Relaxed structures from a DFT study of these cases:
- a regular Sn-Al bond with added H near the interface of amorphous Al2O3 on SnO(001)
- a regular Sn-Al bond near the interface of amorphous Al2O3 on SnO(001)

They can include metastable forms and reference structures, such as a clean host or a free molecule. Learned potentials proposed many of the starting structures, and made any amorphous part.

A periodic cell (Al50O123Sn48), relaxed in HSE06+D3(BJ):
221
Lattice="10.7281 0 0 0 10.7281 0 0 0 28.4067" pbc="T T T"
Sn 7.143 1.92 1.744
Sn 4.589 4.594 1.729
Sn 9.992 4.7 1.716
Sn 7.192 7.326 1.718
Sn 9.732 10.091 1.741
Sn 1.795 2.018 1.78
Sn 1.848 7.445 1.88
Sn 4.325 9.972 1.903
O 8.605 3.322 2.764
O 3.273 6.027 2.811
O 5.692 0.541 2.895
O 0.343 0.734 2.879
O 5.964 5.907 2.887
O 8.648 6.008 2.857
O 0.612 6.111 2.945
O 5.732 8.589 2.862
O 8.427 8.69 2.934
O 0.375 8.791 2.881
O 3.007 0.652 3.014
O 8.368 0.658 3.024
O 5.922 3.221 2.98
O 3.244 3.331 2.953
O 0.548 3.417 2.998
O 3.053 8.675 3.179
Sn 9.82 2.038 4.049
Sn 7.298 4.615 4.005
Sn 9.852 7.379 4.039
Sn 4.488 1.959 4.098
Sn 1.919 4.699 4.067
Sn 4.548 7.251 4.077
Sn 7.08 9.984 4.071
Sn 1.651 10.095 4.13
Sn 9.987 4.603 6.548
Sn 1.822 1.93 6.564
Sn 7.184 1.877 6.557
Sn 4.623 4.559 6.557
Sn 7.242 7.248 6.553
Sn 1.88 7.297 6.559
Sn 4.434 9.922 6.564
Sn 9.794 9.963 6.562
O 8.618 3.234 7.622
O 3.3 5.927 7.647
O 5.814 8.563 7.646
O 5.762 0.514 7.67
O 0.401 0.597 7.657
O 3.077 0.561 7.716
O 3.252 3.241 7.678
O 5.987 5.878 7.717
O 8.664 5.921 7.68
O 0.625 5.96 7.719
O 0.443 8.643 7.653
O 8.44 0.554 7.757
O 5.934 3.197 7.764
O 0.564 3.279 7.762
O 3.137 8.603 7.799
O 8.498 8.594 7.754
Sn 4.508 1.871 8.842
Sn 9.869 1.909 8.828
Sn 1.945 4.603 8.832
Sn 7.313 4.553 8.828
Sn 4.568 7.234 8.836
Sn 9.929 7.271 8.836
Sn 7.119 9.916 8.844
Sn 1.756 9.961 8.841
Sn 1.847 1.798 11.3
Sn 7.192 1.789 11.348
Sn 10.037 4.448 11.268
Sn 4.711 4.488 11.304
Sn 1.999 7.226 11.318
Sn 7.254 7.195 11.333
Sn 9.813 9.901 11.332
Sn 4.446 9.854 11.39
O 0.379 0.517 12.396
O 3.316 3.143 12.351
O 8.659 3.135 12.374
O 3.394 5.847 12.391
O 8.76 5.821 12.389
O 0.719 5.859 12.42
O 0.473 8.533 12.402
O 8.423 0.436 12.531
O 3.07 0.482 12.521
O 5.755 0.459 12.492
O 0.618 3.174 12.509
O 6.083 5.812 12.494
O 5.858 8.511 12.462
O 5.977 3.139 12.573
O 8.547 8.469 12.612
O 3.169 8.517 12.658
Sn 10.008 7.139 13.411
Sn 2.04 4.475 13.54
Sn 9.91 1.842 13.631
Sn 7.376 4.47 13.626
Sn 4.506 1.828 13.651
Sn 4.613 7.145 13.683
Sn 1.766 9.891 13.706
Sn 7.132 9.854 13.673
O 10.594 4.656 15.67
Al 10.535 6.636 15.987
O 1.681 6.304 16.233
O 3.26 8.814 16.383
Al 1.406 4.588 16.63
O 10.647 8.264 16.581
O 8.939 6.066 16.919
Al 9.557 4.419 17.083
O 2.63 3.569 17.166
Al 2.625 7.445 17.193
O 8.854 0.064 17.339
O 0.56 1.703 17.305
O 8.656 2.989 17.551
Al 9.793 9.273 17.629
Al 3.861 9.898 17.561
O 5.821 3.977 17.699
Al 2.172 2.064 17.846
O 3.386 0.791 17.899
Al 9.705 1.53 17.88
O 8.205 8.56 18.032
O 5.617 9.469 17.997
O 0.257 4.731 18.115
Al 7.31 10.234 18.207
Al 8.271 6.849 18.343
O 4.068 6.937 18.312
Al 7.016 2.939 18.358
O 6.688 1.237 18.708
O 1.66 7.131 18.708
O 6.597 6.596 18.759
Al 5.457 7.933 18.902
O 2.951 9.384 19.031
Al 5.822 5.016 19.069
O 10.626 9.453 19.213
Al 0.419 5.965 19.392
O 9.571 1.279 19.603
O 9.369 6.247 19.591
O 2.148 1.963 19.701
Al 3.153 6.222 19.691
Al 2.959 0.304 19.82
O 7.129 4.045 19.822
Al 1.472 8.637 19.875
O 7.643 10.159 20
O 1.846 5.062 20.227
O 4.551 5.257 20.316
Al 6.378 0.794 20.469
Al 9.485 10.103 20.458
O 4.513 0.615 20.64
O 5.643 8.38 20.642
Al 2.054 3.347 20.801
O 0.481 7.32 20.788
O 2.968 7.388 21.034
Al 9.972 2.039 21.084
O 1.848 10.014 21.063
O 8.88 8.498 21.328
O 6.214 2.31 21.419
Al 9.364 6.72 21.365
Al 7.17 9.028 21.513
O 0.552 3.079 21.612
Al 7.237 3.877 21.607
O 3.568 3.232 21.723
O 10.025 0.417 21.831
O 8.832 3.156 21.832
Al 4.584 1.826 21.949
O 7.821 5.816 21.887
Al 4.432 7.952 21.887
Al 1.444 6.448 22.053
O 6.757 10.686 22.107
Al 4.305 4.885 22.17
O 10.537 5.607 22.328
O 4.951 6.505 22.679
Al 2.053 9.484 22.715
Al 10.087 3.924 22.915
O 2.602 5.306 22.869
O 3.818 9.238 22.934
O 5.963 4.34 22.977
Al 6.68 6.362 23.116
O 6.819 8.25 23.063
O 1.459 7.854 23.216
O 4.328 1.109 23.53
Al 7.32 0.622 23.599
Al 10.452 0.575 23.553
O 1.32 10.614 23.815
O 10.437 2.301 23.907
O 7.236 2.284 24.094
O 8.879 10.683 24.09
O 9.072 4.413 24.314
Al 4.616 9.99 24.333
O 3.946 3.675 24.624
Al 2.616 4.835 24.596
Al 5.807 3.358 24.654
O 7.097 6.643 24.814
O 6.357 10.407 24.806
Al 1.41 7.451 24.919
Al 6.874 8.448 24.873
Al 3.681 1.837 25.075
O 1.025 4.306 25.141
O 5.081 8.415 25.228
Al 8.344 2.999 25.385
O 2.849 6.438 25.388
O 10.633 6.726 25.435
Al 0.442 2.557 25.533
O 3.554 10.628 25.605
O 2.039 1.838 25.674
Al 10.04 5.037 25.669
Al 1.636 0 25.781
O 1.396 8.913 25.793
O 10.633 0.571 25.905
O 5.244 2.047 25.862
O 6.935 4.037 25.861
Al 9.028 10.597 25.872
O 8.422 8.86 25.993
Al 7.021 5.719 26.314
Al 4.274 7.217 26.277
Al 6.263 0.752 26.405
O 7.968 1.185 26.389
O 9.811 3.329 26.413
Al 9.556 7.555 26.643
O 8.729 5.98 26.818
O 5.505 6.233 26.955
O 3.381 8.247 27.413
Al 3.833 10.001 27.37
Al 1.559 8.692 27.586
O 5.465 10.524 27.565
O 2.086 10.411 27.663
O 10.645 8.142 27.855

A periodic cell (Al50HO123Sn48, charge -1), relaxed in r2SCAN+rVV10:
222
Lattice="10.7281 0 0 0 10.7281 0 0 0 28.4067" pbc="T T T"
Sn 9.927 4.81 1.649
Sn 7.121 7.457 1.649
Sn 7.06 2.049 1.666
Sn 1.73 2.09 1.72
Sn 4.494 4.697 1.679
Sn 9.689 10.185 1.662
Sn 1.802 7.5 1.869
Sn 4.273 10.061 1.881
O 8.518 3.451 2.696
O 5.637 0.67 2.834
O 0.281 0.806 2.835
O 5.882 6.033 2.806
O 3.197 6.087 2.829
O 8.568 6.14 2.778
O 0.33 8.864 2.814
O 8.311 0.786 2.918
O 3.153 3.396 2.894
O 5.833 3.351 2.918
O 0.466 3.486 2.921
O 0.531 6.178 2.919
O 5.693 8.708 2.85
O 8.381 8.825 2.865
O 2.945 0.723 2.972
O 3.009 8.748 3.152
Sn 7.221 4.744 3.943
Sn 9.741 2.142 3.986
Sn 1.83 4.755 4.047
Sn 9.774 7.489 3.992
Sn 7.04 10.118 4.021
Sn 4.42 2.062 4.058
Sn 4.5 7.344 4.067
Sn 1.581 10.176 4.098
Sn 1.74 2.018 6.527
Sn 7.106 2.026 6.511
Sn 4.528 4.666 6.523
Sn 9.895 4.739 6.514
Sn 1.767 7.378 6.525
Sn 7.134 7.391 6.52
Sn 4.34 10.025 6.522
Sn 9.702 10.099 6.522
O 5.684 0.649 7.589
O 0.319 0.705 7.633
O 3.168 3.318 7.631
O 8.536 3.389 7.586
O 3.184 6.003 7.613
O 8.556 6.08 7.627
O 0.337 8.742 7.589
O 5.706 8.696 7.633
O 2.998 0.637 7.684
O 8.361 0.714 7.714
O 5.85 3.33 7.725
O 0.48 3.385 7.695
O 5.873 6.013 7.67
O 0.512 6.063 7.72
O 3.027 8.683 7.734
O 8.386 8.76 7.705
Sn 4.43 1.977 8.813
Sn 9.787 2.054 8.812
Sn 1.848 4.689 8.823
Sn 7.217 4.7 8.813
Sn 4.449 7.341 8.822
Sn 9.816 7.408 8.82
Sn 1.66 10.047 8.818
Sn 7.02 10.07 8.813
Sn 1.745 1.881 11.264
Sn 7.127 2.036 11.321
Sn 4.642 4.624 11.296
Sn 7.129 7.308 11.28
Sn 4.292 9.942 11.332
Sn 9.685 10.07 11.263
Sn 9.957 4.73 11.383
Sn 1.791 7.253 11.37
O 5.66 0.629 12.325
O 3.25 3.206 12.258
O 0.304 0.571 12.381
O 8.586 3.391 12.449
O 3.321 5.922 12.404
O 8.621 6.131 12.442
O 0.273 8.607 12.37
O 5.648 8.645 12.41
O 8.272 8.734 12.42
O 2.972 0.557 12.511
O 8.343 0.681 12.477
O 0.538 3.202 12.481
O 0.691 5.849 12.515
O 5.971 5.961 12.484
O 5.902 3.307 12.591
O 2.97 8.593 12.612
Sn 1.985 4.496 13.521
Sn 4.434 1.93 13.599
Sn 9.825 1.959 13.638
Sn 6.981 10.076 13.594
Sn 7.299 4.7 13.665
Sn 4.486 7.279 13.669
Sn 9.669 7.709 13.663
Sn 1.614 9.996 13.663
H 9.445 9.361 14.533
O 10.522 4.473 15.615
Al 10.437 6.414 15.826
O 1.552 6.168 16.056
O 3.104 8.726 16.428
Al 1.421 4.443 16.509
O 0.147 8.088 16.694
O 8.979 5.969 16.913
Al 1.906 7.629 16.943
O 2.639 3.418 17.069
Al 9.572 4.305 17.095
O 0.59 1.553 17.315
O 8.906 10.714 17.312
O 8.659 2.901 17.577
Al 9.894 9.222 17.588
Al 3.89 9.713 17.582
O 5.829 3.973 17.671
Al 2.215 1.934 17.82
O 3.414 0.63 17.906
Al 9.72 1.455 17.872
O 8.334 8.47 17.945
O 5.676 9.338 17.976
O 0.322 4.616 18.053
Al 7.359 10.145 18.166
Al 6.987 2.912 18.366
Al 8.395 6.775 18.36
O 4.407 6.613 18.493
O 6.725 1.169 18.695
O 1.77 7.022 18.655
O 6.797 6.57 18.92
Al 5.762 5.082 19.014
Al 5.57 7.836 18.97
O 3.087 9.24 19.113
O 10.727 9.368 19.185
Al 0.523 5.836 19.349
O 9.605 1.178 19.598
O 9.485 6.119 19.582
O 2.22 1.87 19.688
Al 3.254 6.096 19.686
Al 3.037 0.205 19.817
O 7.111 4.012 19.8
Al 1.588 8.513 19.912
O 7.697 10.048 19.958
O 1.911 4.948 20.203
O 4.591 5.08 20.435
Al 9.559 10.023 20.427
Al 6.446 0.715 20.458
O 4.582 0.515 20.655
O 5.702 8.33 20.703
Al 2.113 3.24 20.807
O 0.562 7.217 20.775
O 3.013 7.282 21.041
Al 9.999 1.968 21.07
O 1.895 9.93 21.082
O 8.963 8.411 21.301
O 6.261 2.232 21.423
Al 9.44 6.624 21.352
Al 7.249 8.942 21.524
O 0.589 2.995 21.6
Al 7.263 3.823 21.567
O 10.073 0.342 21.826
O 3.576 3.103 21.808
O 8.863 3.086 21.832
O 7.884 5.743 21.894
Al 4.473 7.858 21.907
Al 4.639 1.729 21.964
Al 1.505 6.366 22.07
O 6.878 10.617 22.099
Al 4.355 4.781 22.223
O 10.597 5.527 22.353
O 5.004 6.431 22.736
Al 2.104 9.416 22.739
Al 10.123 3.846 22.927
O 2.644 5.224 22.906
O 6.03 4.257 23.01
O 3.868 9.153 22.96
Al 6.748 6.282 23.14
O 6.928 8.175 23.093
O 1.502 7.783 23.233
Al 10.517 0.514 23.537
Al 7.403 0.543 23.611
O 4.403 1.014 23.557
O 1.377 10.55 23.843
O 10.509 2.234 23.931
O 7.306 2.2 24.126
O 8.966 10.616 24.126
O 9.129 4.336 24.347
Al 4.677 9.912 24.356
Al 2.669 4.761 24.636
Al 5.877 3.286 24.673
O 4.011 3.608 24.654
O 7.159 6.559 24.847
O 6.428 10.331 24.818
Al 1.458 7.383 24.942
Al 6.944 8.372 24.897
Al 3.748 1.763 25.096
O 1.085 4.234 25.207
O 5.147 8.336 25.249
Al 8.4 2.916 25.429
O 2.9 6.373 25.418
O 10.68 6.657 25.468
Al 0.499 2.475 25.579
O 3.617 10.548 25.637
O 2.109 1.77 25.697
Al 10.099 4.961 25.706
O 1.443 8.845 25.822
Al 1.698 10.662 25.816
O 5.31 1.966 25.889
O 6.993 3.956 25.902
Al 9.11 10.529 25.916
O 10.705 0.524 25.977
O 8.477 8.793 26.021
Al 7.073 5.641 26.349
Al 4.329 7.148 26.304
Al 6.335 0.67 26.423
O 8.037 1.117 26.421
O 9.864 3.254 26.456
Al 9.596 7.487 26.674
O 8.778 5.907 26.863
O 5.555 6.156 26.991
O 3.439 8.182 27.443
Al 3.895 9.938 27.41
Al 1.605 8.63 27.623
O 5.551 10.421 27.581
O 2.137 10.352 27.687
O 10.67 8.106 27.884

A periodic cell (Al50HO123Sn48, charge -1), relaxed in r2SCAN+rVV10:
222
Lattice="10.7281 0 0 0 10.7281 0 0 0 28.4067" pbc="T T T"
Sn 7.086 2.129 1.648
Sn 9.94 4.895 1.638
Sn 7.101 7.54 1.636
Sn 9.715 10.256 1.65
Sn 1.762 2.115 1.719
Sn 4.494 4.734 1.671
Sn 1.79 7.528 1.882
Sn 4.283 10.088 1.876
O 8.541 3.553 2.694
O 5.665 0.726 2.797
O 3.179 6.096 2.835
O 5.864 6.092 2.791
O 8.552 6.24 2.753
O 0.326 8.918 2.818
O 8.375 8.927 2.84
O 0.311 0.858 2.855
O 8.342 0.887 2.909
O 3.176 3.409 2.905
O 5.858 3.409 2.923
O 0.494 3.538 2.885
O 5.693 8.762 2.898
O 2.973 0.74 2.99
O 0.511 6.233 2.964
O 3 8.759 3.166
Sn 7.227 4.826 3.925
Sn 4.454 2.095 4.049
Sn 9.765 2.223 3.971
Sn 1.837 4.782 4.046
Sn 9.751 7.57 3.984
Sn 7.056 10.206 4.005
Sn 4.489 7.376 4.071
Sn 1.594 10.212 4.104
Sn 1.774 2.058 6.533
Sn 7.144 2.143 6.5
Sn 4.525 4.707 6.525
Sn 9.899 4.862 6.512
Sn 1.715 7.41 6.527
Sn 7.089 7.502 6.518
Sn 4.345 10.062 6.516
Sn 9.715 10.219 6.522
O 5.725 0.723 7.534
O 8.566 3.539 7.595
O 3.14 6.008 7.6
O 8.518 6.225 7.604
O 0.301 8.822 7.586
O 3.037 0.642 7.7
O 0.357 0.783 7.689
O 8.405 0.87 7.73
O 3.198 3.33 7.655
O 0.513 3.47 7.653
O 5.833 6.093 7.681
O 2.993 8.688 7.706
O 5.666 8.77 7.705
O 8.348 8.909 7.673
O 5.887 3.41 7.75
O 0.47 6.147 7.808
Sn 4.473 2.012 8.805
Sn 9.819 2.178 8.813
Sn 1.847 4.732 8.834
Sn 7.223 4.819 8.811
Sn 4.399 7.378 8.826
Sn 9.758 7.536 8.827
Sn 1.667 10.079 8.822
Sn 7.023 10.195 8.802
Sn 1.752 1.855 11.252
Sn 7.194 2.219 11.259
Sn 4.652 4.709 11.258
Sn 7.042 7.457 11.339
Sn 4.243 9.935 11.334
Sn 9.718 10.205 11.307
Sn 9.967 4.998 11.649
Sn 1.523 7.286 11.735
O 5.7 0.72 12.1
O 3.366 3.113 12.134
O 8.076 9.14 12.195
O 3.203 5.819 12.44
O 3.025 0.509 12.527
O 0.367 0.658 12.474
O 8.419 0.968 12.453
O 0.654 3.308 12.461
O 5.88 6.035 12.492
O 5.961 3.384 12.571
O 8.654 3.687 12.578
O 5.519 8.729 12.572
O 8.524 6.492 12.683
O 0.048 8.712 12.746
O 2.816 8.54 12.783
O 0.631 5.877 13.26
Sn 4.537 1.914 13.523
Sn 6.884 10.329 13.519
Sn 2.267 4.246 13.582
Sn 9.866 2.102 13.678
Sn 7.184 4.832 13.775
Sn 4.395 7.283 13.782
Sn 1.613 10.09 13.841
Sn 9.114 8.159 13.974
Al 0.227 5.858 14.972
H 9.639 6.686 15.115
O 10.659 4.236 15.652
O 1.655 6.067 16.022
O 3.196 8.612 16.395
O 0.33 8.401 16.569
Al 1.436 4.408 16.763
Al 1.861 7.627 16.888
O 8.57 5.673 16.967
Al 9.526 4.291 17.08
O 2.688 3.404 17.243
O 0.609 1.546 17.326
O 8.921 10.651 17.312
O 8.674 2.818 17.541
Al 9.93 9.161 17.595
Al 3.9 9.636 17.576
O 5.798 3.902 17.701
O 3.415 0.557 17.901
Al 9.73 1.4 17.868
Al 2.231 1.867 17.868
O 8.366 8.384 17.926
O 5.686 9.28 17.988
O 0.254 4.612 18.096
Al 7.385 10.065 18.168
Al 8.326 6.664 18.328
Al 7.011 2.869 18.351
O 4.391 6.567 18.5
O 1.725 6.986 18.615
O 6.743 1.118 18.695
Al 5.769 5.032 19.028
O 6.768 6.55 19.04
Al 5.541 7.794 19.008
O 3.083 9.175 19.104
O 10.715 9.318 19.224
Al 0.483 5.843 19.371
O 9.605 1.13 19.598
O 9.459 6.125 19.595
O 2.224 1.794 19.721
Al 3.246 6.037 19.687
Al 3.045 0.131 19.83
O 7.131 3.964 19.798
Al 1.566 8.472 19.891
O 7.696 9.982 19.963
O 1.889 4.908 20.199
Al 6.45 0.675 20.447
O 4.582 5.023 20.445
Al 9.548 9.97 20.444
O 4.588 0.464 20.658
O 5.666 8.32 20.734
Al 2.105 3.195 20.807
O 0.563 7.183 20.782
O 3.006 7.22 21.047
Al 9.989 1.929 21.063
O 1.907 9.875 21.083
O 6.255 2.192 21.424
Al 9.412 6.595 21.355
O 8.955 8.379 21.353
Al 7.234 8.901 21.533
O 0.579 2.954 21.604
Al 7.258 3.783 21.562
O 10.068 0.307 21.831
O 8.853 3.039 21.846
O 3.562 3.057 21.821
O 7.871 5.697 21.913
Al 4.452 7.809 21.922
Al 4.635 1.686 21.958
Al 1.497 6.322 22.07
O 6.885 10.584 22.1
Al 4.345 4.735 22.229
O 10.584 5.491 22.355
Al 2.089 9.37 22.742
O 4.988 6.385 22.755
Al 10.113 3.811 22.924
O 2.63 5.18 22.918
O 6.02 4.211 23.02
O 3.849 9.104 22.98
Al 6.733 6.242 23.149
O 6.905 8.138 23.106
O 1.491 7.739 23.241
Al 10.51 0.485 23.531
Al 7.404 0.51 23.61
O 4.4 0.973 23.557
O 1.364 10.509 23.849
O 10.505 2.2 23.946
O 7.304 2.162 24.142
O 8.966 10.587 24.138
O 9.13 4.301 24.36
Al 4.674 9.878 24.351
Al 2.663 4.724 24.645
Al 5.874 3.25 24.675
O 4.005 3.572 24.666
O 6.425 10.297 24.822
O 7.148 6.523 24.859
Al 1.455 7.345 24.948
Al 6.938 8.337 24.904
Al 3.743 1.731 25.091
O 1.085 4.2 25.236
O 5.142 8.309 25.274
Al 8.398 2.886 25.434
O 2.897 6.338 25.431
O 10.68 6.622 25.491
Al 0.494 2.439 25.591
O 3.609 10.509 25.634
O 2.105 1.732 25.697
Al 10.101 4.925 25.717
O 1.438 8.809 25.83
Al 1.689 10.629 25.809
O 5.302 1.929 25.892
O 6.987 3.921 25.912
Al 9.106 10.499 25.923
O 10.702 0.49 26.003
O 8.473 8.761 26.032
Al 4.326 7.112 26.317
Al 6.329 0.632 26.42
O 8.03 1.077 26.443
Al 7.067 5.606 26.358
O 9.857 3.221 26.473
Al 9.591 7.456 26.684
O 8.768 5.879 26.882
O 5.553 6.126 27.017
Al 3.89 9.902 27.386
O 3.432 8.147 27.46
Al 1.595 8.606 27.625
O 5.538 10.4 27.594
O 2.139 10.323 27.693
O 10.659 8.086 27.901

A periodic cell (Al50HO123Sn48, charge +1), relaxed in r2SCAN+rVV10:
222
Lattice="10.7281 0 0 0 10.7281 0 0 0 28.4067" pbc="T T T"
Sn 9.961 4.737 1.628
Sn 7.146 7.389 1.633
Sn 9.705 10.119 1.645
Sn 1.765 2.025 1.701
Sn 7.096 1.976 1.657
Sn 4.535 4.627 1.658
Sn 1.826 7.434 1.841
Sn 4.296 9.997 1.871
O 8.561 3.379 2.692
O 5.665 0.599 2.834
O 0.312 0.738 2.817
O 3.23 6.021 2.806
O 5.915 5.965 2.803
O 8.599 6.066 2.76
O 5.712 8.64 2.843
O 0.345 8.799 2.803
O 8.336 0.717 2.931
O 3.196 3.336 2.888
O 5.875 3.28 2.917
O 0.504 3.419 2.917
O 0.564 6.112 2.908
O 8.401 8.751 2.861
O 2.974 0.663 2.976
O 3.025 8.679 3.148
Sn 7.26 4.674 3.92
Sn 4.453 1.996 4.04
Sn 9.779 2.07 3.966
Sn 1.869 4.692 4.018
Sn 4.524 7.272 4.04
Sn 9.804 7.415 3.963
Sn 7.062 10.044 4.005
Sn 1.602 10.108 4.07
Sn 1.784 1.944 6.49
Sn 7.141 1.933 6.482
Sn 4.566 4.591 6.487
Sn 9.93 4.634 6.473
Sn 1.81 7.308 6.485
Sn 7.175 7.301 6.479
Sn 4.381 9.959 6.491
Sn 9.742 9.994 6.483
O 0.363 0.609 7.604
O 5.724 0.567 7.598
O 3.205 3.26 7.627
O 8.573 3.284 7.589
O 3.227 5.942 7.601
O 8.59 5.969 7.609
O 5.748 8.618 7.613
O 0.378 8.655 7.596
O 3.039 0.578 7.68
O 8.401 0.607 7.697
O 0.518 3.29 7.696
O 5.889 3.252 7.718
O 5.912 5.936 7.666
O 0.551 5.975 7.681
O 3.071 8.621 7.73
O 8.432 8.646 7.703
Sn 4.469 1.905 8.786
Sn 9.827 1.938 8.763
Sn 1.887 4.616 8.772
Sn 7.257 4.61 8.769
Sn 4.496 7.269 8.772
Sn 9.856 7.303 8.772
Sn 1.698 9.977 8.777
Sn 7.062 9.974 8.779
Sn 1.825 1.829 11.246
Sn 9.966 4.447 11.189
Sn 1.927 7.216 11.215
Sn 7.106 7.25 11.234
Sn 9.723 9.978 11.216
Sn 7.142 1.855 11.308
Sn 4.655 4.513 11.254
Sn 4.388 9.909 11.336
O 0.355 0.517 12.327
O 3.286 3.158 12.348
O 3.287 5.858 12.331
O 8.636 5.868 12.256
O 0.362 8.568 12.306
O 8.625 3.187 12.381
O 0.607 5.885 12.378
O 5.75 8.578 12.44
O 3.016 0.5 12.543
O 5.712 0.527 12.45
O 8.385 0.487 12.481
O 0.586 3.185 12.457
O 5.971 5.88 12.456
O 8.433 8.522 12.526
O 5.941 3.206 12.568
O 3.046 8.541 12.569
Sn 9.874 7.194 13.232
Sn 1.994 4.489 13.482
Sn 9.87 1.861 13.603
Sn 7.308 4.55 13.583
Sn 4.51 7.183 13.648
Sn 1.664 9.912 13.553
Sn 7.061 9.915 13.628
Sn 4.482 1.87 13.665
O 10.457 4.404 15.643
Al 10.288 6.217 15.626
H 0.664 9.351 15.827
O 1.307 6.31 16.087
O 3.203 8.726 16.375
Al 1.353 4.518 16.562
O 0.398 8.771 16.583
O 9 6.05 16.881
Al 1.955 7.715 16.949
O 2.586 3.464 16.995
Al 9.529 4.356 17.182
O 8.859 0.11 17.328
O 0.553 1.577 17.342
O 8.61 2.969 17.62
Al 3.896 9.778 17.553
O 5.797 4.033 17.691
Al 9.904 9.441 17.7
O 3.402 0.691 17.843
Al 2.196 1.984 17.801
Al 9.689 1.553 17.936
O 8.413 8.543 17.884
O 5.673 9.394 17.969
O 0.294 4.659 18.081
Al 7.325 10.233 18.18
Al 8.389 6.869 18.345
Al 6.936 2.962 18.405
O 4.345 6.684 18.5
O 1.647 7.139 18.605
O 6.687 1.222 18.714
O 6.773 6.655 18.851
Al 5.769 5.144 19.036
Al 5.525 7.899 18.973
O 3.043 9.308 19.058
O 10.701 9.441 19.268
Al 0.504 5.909 19.372
O 9.562 1.242 19.643
O 9.453 6.178 19.565
O 2.222 1.929 19.659
Al 3.275 6.125 19.744
Al 3.019 0.256 19.816
O 7.099 4.082 19.814
Al 1.587 8.565 19.934
O 7.678 10.076 19.952
O 1.918 4.996 20.148
Al 6.427 0.763 20.481
O 4.614 5.149 20.463
Al 9.522 10.065 20.509
O 4.564 0.563 20.651
O 5.672 8.37 20.704
Al 2.097 3.292 20.796
O 0.544 7.255 20.774
O 2.989 7.357 21.025
Al 9.98 2.018 21.118
O 1.913 9.987 21.081
O 8.929 8.452 21.328
O 6.237 2.288 21.422
Al 9.393 6.665 21.363
Al 7.211 8.98 21.543
O 0.574 3.063 21.587
Al 7.241 3.878 21.59
O 3.56 3.163 21.791
O 10.068 0.391 21.867
O 8.842 3.148 21.851
O 7.843 5.804 21.894
Al 4.452 7.909 21.931
Al 4.613 1.782 21.967
Al 1.458 6.435 22.106
O 6.876 10.669 22.098
Al 4.336 4.823 22.258
O 10.56 5.583 22.353
O 4.962 6.479 22.762
Al 2.093 9.49 22.751
O 2.606 5.28 22.893
Al 10.099 3.906 22.951
O 6.017 4.316 23.021
O 3.85 9.208 22.971
O 6.873 8.225 23.104
Al 6.713 6.327 23.162
O 1.474 7.856 23.236
Al 7.375 0.599 23.625
Al 10.496 0.567 23.595
O 4.376 1.069 23.556
O 10.491 2.299 23.928
O 1.373 10.622 23.851
O 7.28 2.258 24.133
O 8.93 10.662 24.137
O 9.097 4.397 24.358
Al 4.653 9.964 24.372
O 3.986 3.672 24.628
Al 2.639 4.822 24.634
Al 5.855 3.343 24.688
O 6.398 10.389 24.828
O 7.136 6.614 24.862
Al 6.916 8.426 24.916
Al 1.427 7.446 24.95
Al 3.719 1.822 25.094
O 1.053 4.3 25.195
O 5.12 8.393 25.266
Al 8.373 2.971 25.445
O 2.871 6.434 25.41
O 10.65 6.718 25.472
Al 0.48 2.548 25.578
O 3.589 10.608 25.643
O 2.084 1.836 25.71
Al 10.066 5.024 25.718
O 1.408 8.911 25.824
Al 1.677 10.725 25.824
O 10.675 0.578 25.942
O 5.276 2.03 25.891
O 6.968 4.011 25.918
Al 9.073 10.582 25.927
O 8.448 8.848 26.041
Al 4.301 7.197 26.309
Al 6.303 0.737 26.435
O 8.009 1.177 26.43
Al 7.048 5.695 26.367
O 9.844 3.311 26.462
Al 9.572 7.542 26.689
O 8.756 5.961 26.878
O 5.524 6.206 27.002
O 3.406 8.235 27.439
Al 3.869 9.989 27.409
Al 1.583 8.68 27.616
O 5.516 10.492 27.594
O 2.111 10.404 27.698
O 10.658 8.147 27.901
